Relaxed structures from a DFT study of these cases:
- N in place of one Ni atom 0.2 Å below the Al/Ni-terminated NiAl(110) surface
- N in place of one Ni atom 2.1 Å below the Al/Ni-terminated NiAl(110) surface
- N in place of one Ni atom 4.2 Å below the Al/Ni-terminated NiAl(110) surface

They can include metastable forms, forms that only their symmetry keeps from distorting, and reference structures, such as a clean host or a free molecule. Many lattices were held, and may come from another functional. Learned potentials proposed many of the starting structures, and made any amorphous part.

A slab (36 Al, 1 N and 35 Ni atoms), relaxed in rev-vdW-DF2 with the first 24 atoms held:
72
Lattice="8.6358 0 0 -2.8786 8.1419 0 0 0 23.7" pbc="T T F"
Ni 0 0 5.5
Al 6.237 0.678 5.5
Ni 3.838 1.357 5.5
Al 1.439 2.035 5.5
Ni -0.96 2.714 5.5
Al 5.277 3.392 5.5
Ni 2.879 4.071 5.5
Al 0.48 4.75 5.5
Ni -1.919 5.428 5.5
Al 4.318 6.106 5.5
Ni 1.919 6.785 5.5
Al -0.48 7.463 5.5
Al 4.318 0 7.535
Ni 1.919 0.678 7.535
Al -0.48 1.357 7.535
Ni 5.757 2.035 7.535
Al 3.358 2.714 7.535
Ni 0.959 3.392 7.535
Al -1.439 4.071 7.535
Ni 4.798 4.75 7.535
Al 2.399 5.428 7.535
Ni 0 6.106 7.535
Al -2.399 6.785 7.535
Ni 3.838 7.463 7.535
Al 6.241 0.682 9.558
Ni 3.844 1.352 9.566
Al 1.444 2.026 9.581
Ni -0.956 2.718 9.553
Al 5.276 3.391 9.559
Ni 2.88 4.069 9.561
Al 0.475 4.763 9.572
Ni 6.71 5.429 9.564
Al 4.315 6.105 9.558
Ni 1.914 6.793 9.562
Al -0.48 7.459 9.587
Ni 5.757 8.136 9.572
Al 4.314 0.007 11.605
Al -0.47 1.356 11.589
Ni 5.765 2.036 11.59
Al 3.354 2.707 11.594
Ni 0.947 3.414 11.583
Al -1.437 4.07 11.579
Ni 4.792 4.744 11.59
Al 2.393 5.425 11.577
Al 6.233 6.791 11.608
Ni 3.832 7.47 11.585
Ni 1.935 0.643 11.661
Ni -0.006 6.114 11.682
Al 6.23 0.683 13.619
Ni 3.82 1.347 13.637
Al 1.422 2.069 13.575
Ni 7.657 2.718 13.584
Al 5.262 3.381 13.632
Ni 2.89 4.092 13.589
Ni 6.691 5.4 13.567
Al 4.337 6.111 13.619
Ni 1.974 6.788 13.572
Al 0.475 4.78 13.705
Ni 5.745 8.141 13.651
Al -0.466 7.416 13.772
Ni 0.965 3.362 15.535
Ni 1.795 1.014 15.625
Ni 5.679 1.968 15.562
Ni 4.906 4.802 15.57
Ni 3.794 7.447 15.57
Al 7.203 3.999 15.702
Al 2.44 5.384 15.705
Al -2.272 6.78 15.738
Al 1.347 8.03 15.732
Al 8.058 1.381 15.788
Al 3.392 2.818 15.776
N -0.451 7.368 15.778

A slab (36 Al, 1 N and 35 Ni atoms), relaxed in rev-vdW-DF2 with the first 24 atoms held:
72
Lattice="8.6358 0 0 -2.8786 8.1419 0 0 0 23.7" pbc="T T F"
Ni 0 0 5.5
Al 6.237 0.678 5.5
Ni 3.838 1.357 5.5
Al 1.439 2.035 5.5
Ni -0.96 2.714 5.5
Al 5.277 3.392 5.5
Ni 2.879 4.071 5.5
Al 0.48 4.75 5.5
Ni -1.919 5.428 5.5
Al 4.318 6.106 5.5
Ni 1.919 6.785 5.5
Al -0.48 7.463 5.5
Al 4.318 0 7.535
Ni 1.919 0.678 7.535
Al -0.48 1.357 7.535
Ni 5.757 2.035 7.535
Al 3.358 2.714 7.535
Ni 0.959 3.392 7.535
Al -1.439 4.071 7.535
Ni 4.798 4.75 7.535
Al 2.399 5.428 7.535
Ni 0 6.106 7.535
Al -2.399 6.785 7.535
Ni 3.838 7.463 7.535
Ni 3.838 1.353 9.549
Al 6.246 0.684 9.552
Al 1.437 2.036 9.572
Ni -0.965 2.734 9.562
Al 5.276 3.399 9.565
Ni 2.874 4.078 9.565
Al 0.476 4.762 9.582
Ni -1.915 5.427 9.572
Al 4.328 6.1 9.565
Ni 1.933 6.784 9.552
Al -0.471 7.448 9.577
Ni -2.865 8.126 9.571
Ni 1.939 0.644 11.594
Al -0.465 1.364 11.578
Ni 5.766 2.038 11.571
Al 3.36 2.711 11.58
Ni 0.959 3.429 11.608
Al -1.437 4.09 11.637
Ni 4.797 4.746 11.616
Al 2.402 5.435 11.601
Al -2.391 6.766 11.641
Ni 3.854 7.469 11.568
Al 1.447 8.14 11.575
Ni -0.001 6.11 11.684
Al 1.46 2.038 13.546
Ni -0.008 0.03 13.636
Al 6.24 0.677 13.576
Ni 3.841 1.338 13.591
Ni -0.928 2.695 13.629
Al 5.292 3.35 13.612
Ni 2.913 4.068 13.627
Al 4.295 6.143 13.614
Ni 1.898 6.806 13.607
Al 0.491 4.766 13.718
Ni 6.7 5.416 13.742
Al -0.483 7.449 13.721
Ni 1.926 0.835 15.525
Ni 5.787 1.966 15.519
Ni 1.086 3.281 15.526
Ni 4.772 4.737 15.494
Ni 3.737 7.502 15.54
Al 4.261 0.013 15.723
Al 2.38 5.409 15.686
Al 8.143 1.349 15.831
Al 3.441 2.717 15.763
Al -1.197 3.838 15.831
Al -2.402 7.108 15.828
N 6.512 5.354 15.922

A slab (36 Al, 1 N and 35 Ni atoms), relaxed in rev-vdW-DF2 with the first 24 atoms held:
72
Lattice="8.6358 0 0 -2.8786 8.1419 0 0 0 23.7" pbc="T T F"
Ni 0 0 5.5
Al 6.237 0.678 5.5
Ni 3.838 1.357 5.5
Al 1.439 2.035 5.5
Ni -0.96 2.714 5.5
Al 5.277 3.392 5.5
Ni 2.879 4.071 5.5
Al 0.48 4.75 5.5
Ni -1.919 5.428 5.5
Al 4.318 6.106 5.5
Ni 1.919 6.785 5.5
Al -0.48 7.463 5.5
Al 4.318 0 7.535
Ni 1.919 0.678 7.535
Al -0.48 1.357 7.535
Ni 5.757 2.035 7.535
Al 3.358 2.714 7.535
Ni 0.959 3.392 7.535
Al -1.439 4.071 7.535
Ni 4.798 4.75 7.535
Al 2.399 5.428 7.535
Ni 0 6.106 7.535
Al -2.399 6.785 7.535
Ni 3.838 7.463 7.535
Al 1.443 2.007 9.529
Al 0.47 4.77 9.536
Al 6.214 0.675 9.589
Ni 3.816 1.381 9.597
Ni 7.679 2.705 9.576
Al 5.277 3.388 9.563
Ni 2.892 4.073 9.568
Ni 6.7 5.444 9.563
Al 4.307 6.106 9.558
Ni 1.918 6.757 9.598
Al -0.475 7.466 9.57
Ni 5.74 8.122 9.563
Ni 0.777 3.31 11.397
Ni 4.872 4.788 11.546
Ni 1.925 0.687 11.609
Al 8.108 1.317 11.606
Al 7.178 4.075 11.603
Ni 0.012 6.115 11.615
Al -2.376 6.807 11.607
Ni 3.826 7.398 11.631
Al 1.437 8.14 11.607
Ni 5.689 2.068 11.652
Al 3.336 2.777 11.689
Al 2.418 5.366 11.691
N 2.071 3.788 12.794
Ni 0.056 0.047 13.619
Al 6.288 0.689 13.644
Ni 3.913 1.296 13.646
Ni -0.948 2.727 13.641
Ni -1.859 5.418 13.609
Al 4.361 6.093 13.645
Ni 1.939 6.877 13.646
Al -0.452 7.472 13.642
Al 1.508 2.132 13.65
Al 5.267 3.43 13.661
Al 0.589 4.72 13.653
Ni 1.976 0.762 15.536
Ni 0.093 6.083 15.543
Ni 5.774 2.054 15.57
Ni 4.859 4.793 15.602
Ni 3.885 7.445 15.552
Ni 0.939 3.377 15.694
Al 4.359 0.008 15.793
Al -0.464 1.347 15.765
Al 3.4 2.773 15.766
Al -1.411 4.087 15.774
Al 2.461 5.411 15.761
Al -2.319 6.823 15.752

A slab (36 Al, 1 N and 35 Ni atoms), relaxed in rev-vdW-DF2 with the first 24 atoms held:
72
Lattice="8.6358 0 0 -2.8786 8.1419 0 0 0 23.7" pbc="T T F"
Ni 0 0 5.5
Al 6.237 0.678 5.5
Ni 3.838 1.357 5.5
Al 1.439 2.035 5.5
Ni -0.96 2.714 5.5
Al 5.277 3.392 5.5
Ni 2.879 4.071 5.5
Al 0.48 4.75 5.5
Ni -1.919 5.428 5.5
Al 4.318 6.106 5.5
Ni 1.919 6.785 5.5
Al -0.48 7.463 5.5
Al 4.318 0 7.535
Ni 1.919 0.678 7.535
Al -0.48 1.357 7.535
Ni 5.757 2.035 7.535
Al 3.358 2.714 7.535
Ni 0.959 3.392 7.535
Al -1.439 4.071 7.535
Ni 4.798 4.75 7.535
Al 2.399 5.428 7.535
Ni 0 6.106 7.535
Al -2.399 6.785 7.535
Ni 3.838 7.463 7.535
Al 0.484 4.756 9.544
Al 4.316 6.109 9.544
Al 6.23 0.678 9.562
Ni 3.826 1.381 9.604
Al 1.439 2.029 9.56
Ni -0.951 2.711 9.558
Al 5.283 3.389 9.56
Ni 2.884 4.069 9.621
Ni -1.92 5.433 9.562
Ni 1.926 6.777 9.552
Al -0.473 7.466 9.567
Ni 5.752 8.135 9.56
Ni 0.885 3.385 11.536
Ni 4.854 4.795 11.538
Ni 1.914 0.697 11.601
Al 8.156 1.347 11.588
Ni 5.765 2.048 11.599
Al 7.181 4.071 11.589
Al 2.404 5.416 11.636
Ni 0.016 6.074 11.588
Al -2.372 6.798 11.595
Ni 3.86 7.437 11.581
Al 1.452 8.12 11.568
Al 3.347 2.766 11.682
Ni 0.045 0.032 13.606
Al 6.306 0.669 13.627
Ni -0.948 2.737 13.6
N 3.295 2.917 13.624
Al 0.501 4.75 13.631
Ni 6.667 5.398 13.613
Al 4.3 6.098 13.625
Ni 1.919 6.809 13.608
Al -0.501 7.406 13.631
Ni 3.944 1.084 13.665
Al 1.493 2.132 13.65
Al 5.193 3.408 13.66
Ni 1.944 0.677 15.551
Ni 5.768 2 15.574
Al 3.329 2.808 15.619
Ni 0.867 3.414 15.648
Ni 4.826 4.837 15.642
Ni -0.003 6.06 15.578
Ni 3.856 7.432 15.562
Al 8.163 1.332 15.749
Al 7.151 4.061 15.759
Al 2.388 5.425 15.751
Al -2.369 6.815 15.753
Al 1.453 8.095 15.827

A slab (36 Al, 1 N and 35 Ni atoms), relaxed in rev-vdW-DF2 with the first 24 atoms held:
72
Lattice="8.6358 0 0 -2.8786 8.1419 0 0 0 23.7" pbc="T T F"
Ni 0 0 5.5
Al 6.237 0.678 5.5
Ni 3.838 1.357 5.5
Al 1.439 2.035 5.5
Ni -0.96 2.714 5.5
Al 5.277 3.392 5.5
Ni 2.879 4.071 5.5
Al 0.48 4.75 5.5
Ni -1.919 5.428 5.5
Al 4.318 6.106 5.5
Ni 1.919 6.785 5.5
Al -0.48 7.463 5.5
Al 4.318 0 7.535
Ni 1.919 0.678 7.535
Al -0.48 1.357 7.535
Ni 5.757 2.035 7.535
Al 3.358 2.714 7.535
Ni 0.959 3.392 7.535
Al -1.439 4.071 7.535
Ni 4.798 4.75 7.535
Al 2.399 5.428 7.535
Ni 0 6.106 7.535
Al -2.399 6.785 7.535
Ni 3.838 7.463 7.535
Ni 0.002 0.002 9.56
Al 6.235 0.676 9.566
Ni 3.833 1.365 9.561
Al 1.435 2.045 9.556
Ni 7.673 2.718 9.581
Al 5.272 3.386 9.553
Ni 2.873 4.083 9.592
Al 0.477 4.754 9.569
Ni 6.708 5.419 9.572
Al 4.318 6.113 9.552
Ni 1.934 6.765 9.576
Al -0.47 7.451 9.567
Ni 1.922 0.696 11.545
Al 8.145 1.354 11.595
Ni 5.735 2.046 11.596
Al 3.348 2.748 11.626
Ni 0.924 3.399 11.605
Al 7.192 4.072 11.616
Ni 4.813 4.765 11.556
Ni 0.029 6.078 11.638
Al -2.381 6.786 11.583
Ni 3.847 7.442 11.596
Al 1.448 8.131 11.574
Al 2.405 5.392 11.679
Al 6.265 0.694 13.622
Ni 3.905 1.328 13.57
Al 1.497 2.033 13.558
Ni -0.925 2.743 13.64
Al 5.245 3.42 13.606
Ni 6.7 5.423 13.632
Al 4.276 6.041 13.615
Ni 1.909 6.83 13.645
Al -0.5 7.505 13.556
Ni 5.731 8.11 13.584
Al 0.518 4.766 13.713
Ni 1.959 0.706 15.517
Ni 5.857 2.138 15.543
Ni 3.813 7.399 15.534
Ni 1.093 3.025 15.63
Ni 4.863 4.762 15.606
Ni -0.069 6.502 15.612
Al 8.133 1.247 15.739
Al 3.477 2.716 15.724
Al -1.32 4.149 15.75
Al 2.434 5.386 15.746
Al 4.405 0.141 15.766
Al 6.2 6.839 15.776
N 0.586 4.778 15.878

A slab (36 Al, 1 N and 35 Ni atoms), relaxed in rev-vdW-DF2 with the first 24 atoms held:
72
Lattice="8.6358 0 0 -2.8786 8.1419 0 0 0 23.7" pbc="T T F"
Ni 0 0 5.5
Al 6.237 0.678 5.5
Ni 3.838 1.357 5.5
Al 1.439 2.035 5.5
Ni -0.96 2.714 5.5
Al 5.277 3.392 5.5
Ni 2.879 4.071 5.5
Al 0.48 4.75 5.5
Ni -1.919 5.428 5.5
Al 4.318 6.106 5.5
Ni 1.919 6.785 5.5
Al -0.48 7.463 5.5
Al 4.318 0 7.535
Ni 1.919 0.678 7.535
Al -0.48 1.357 7.535
Ni 5.757 2.035 7.535
Al 3.358 2.714 7.535
Ni 0.959 3.392 7.535
Al -1.439 4.071 7.535
Ni 4.798 4.75 7.535
Al 2.399 5.428 7.535
Ni 0 6.106 7.535
Al -2.399 6.785 7.535
Ni 3.838 7.463 7.535
Al 6.234 0.673 9.536
Ni 2.827 4.051 9.494
Ni 3.851 1.407 9.589
Al 1.423 2.028 9.571
Ni 7.65 2.715 9.57
Al 5.27 3.429 9.593
Al 0.474 4.748 9.573
Ni -1.901 5.441 9.559
Al 4.339 6.079 9.597
Ni 1.963 6.755 9.588
Al -0.45 7.475 9.584
Ni -2.872 8.128 9.572
Ni 1.927 0.717 11.628
Al 8.157 1.35 11.595
Ni 5.78 1.964 11.567
Al 3.383 2.788 11.603
Ni 0.913 3.387 11.593
Al 7.135 4.093 11.59
Al 2.466 5.388 11.604
Ni 0.026 6.074 11.638
Al 6.23 6.753 11.592
Ni 3.81 7.532 11.573
Al 1.421 8.136 11.609
N 3.905 4.434 12.503
Al 5.221 3.442 13.536
Al 4.302 6.031 13.537
Al 6.176 0.659 13.627
Ni 3.779 1.354 13.62
Ni 7.576 2.723 13.578
Ni 1.868 6.761 13.618
Al -0.515 7.464 13.647
Ni 5.695 8.07 13.593
Al 1.337 1.984 13.662
Al 0.412 4.73 13.675
Ni -1.904 5.444 13.685
Ni 2.67 3.976 13.919
Ni 5.644 2.074 15.492
Ni 3.776 7.37 15.493
Ni 1.831 0.632 15.591
Ni 0.88 3.347 15.608
Ni 4.733 4.718 15.577
Ni -0.079 6.109 15.607
Al 8.049 1.326 15.737
Al 7.132 4.042 15.789
Al 6.151 6.755 15.783
Al 1.386 8.128 15.76
Al 3.285 2.638 15.862
Al 2.302 5.431 15.857

A slab (36 Al, 1 N and 35 Ni atoms), relaxed in rev-vdW-DF2 with the first 24 atoms held:
72
Lattice="8.6358 0 0 -2.8786 8.1419 0 0 0 23.7" pbc="T T F"
Ni 0 0 5.5
Al 6.237 0.678 5.5
Ni 3.838 1.357 5.5
Al 1.439 2.035 5.5
Ni -0.96 2.714 5.5
Al 5.277 3.392 5.5
Ni 2.879 4.071 5.5
Al 0.48 4.75 5.5
Ni -1.919 5.428 5.5
Al 4.318 6.106 5.5
Ni 1.919 6.785 5.5
Al -0.48 7.463 5.5
Al 4.318 0 7.535
Ni 1.919 0.678 7.535
Al -0.48 1.357 7.535
Ni 5.757 2.035 7.535
Al 3.358 2.714 7.535
Ni 0.959 3.392 7.535
Al -1.439 4.071 7.535
Ni 4.798 4.75 7.535
Al 2.399 5.428 7.535
Ni 0 6.106 7.535
Al -2.399 6.785 7.535
Ni 3.838 7.463 7.535
Al 6.247 0.654 9.523
Ni 2.807 4.061 9.509
Ni -1.868 5.467 9.507
Ni 3.828 1.373 9.555
Al 1.434 2.026 9.57
Ni -0.956 2.727 9.559
Al 5.26 3.443 9.638
Al 0.465 4.747 9.573
Al 4.323 6.087 9.597
Ni 1.931 6.754 9.564
Al -0.459 7.476 9.576
Ni -2.864 8.116 9.562
Ni 1.963 0.717 11.619
Al -0.418 1.352 11.6
Ni 5.864 1.759 11.598
Al 3.415 2.805 11.607
Ni 0.974 3.413 11.623
N 5.206 3.591 11.587
Al 7.1 4.089 11.608
Al 2.42 5.426 11.603
Ni -0.055 6.074 11.617
Al 6.219 6.775 11.603
Ni 3.835 7.48 11.594
Al 1.413 8.094 11.6
Al 5.255 3.451 13.534
Ni 3.831 1.365 13.625
Ni -0.956 2.717 13.622
Al 4.317 6.098 13.596
Ni 1.924 6.752 13.624
Ni -2.861 8.117 13.625
Al 6.247 0.649 13.677
Al 1.438 2.03 13.667
Ni 2.805 4.08 13.69
Al 0.454 4.746 13.669
Ni -1.882 5.483 13.695
Al -0.459 7.478 13.655
Ni 5.734 2.084 15.5
Ni 4.798 4.742 15.494
Ni 1.914 0.668 15.596
Ni 0.953 3.389 15.604
Ni 0.001 6.121 15.599
Ni 3.844 7.441 15.574
Al 4.329 0.005 15.764
Al 8.14 1.353 15.767
Al 3.359 2.716 15.759
Al 7.187 4.072 15.767
Al 2.396 5.436 15.798
Al 6.226 6.789 15.794
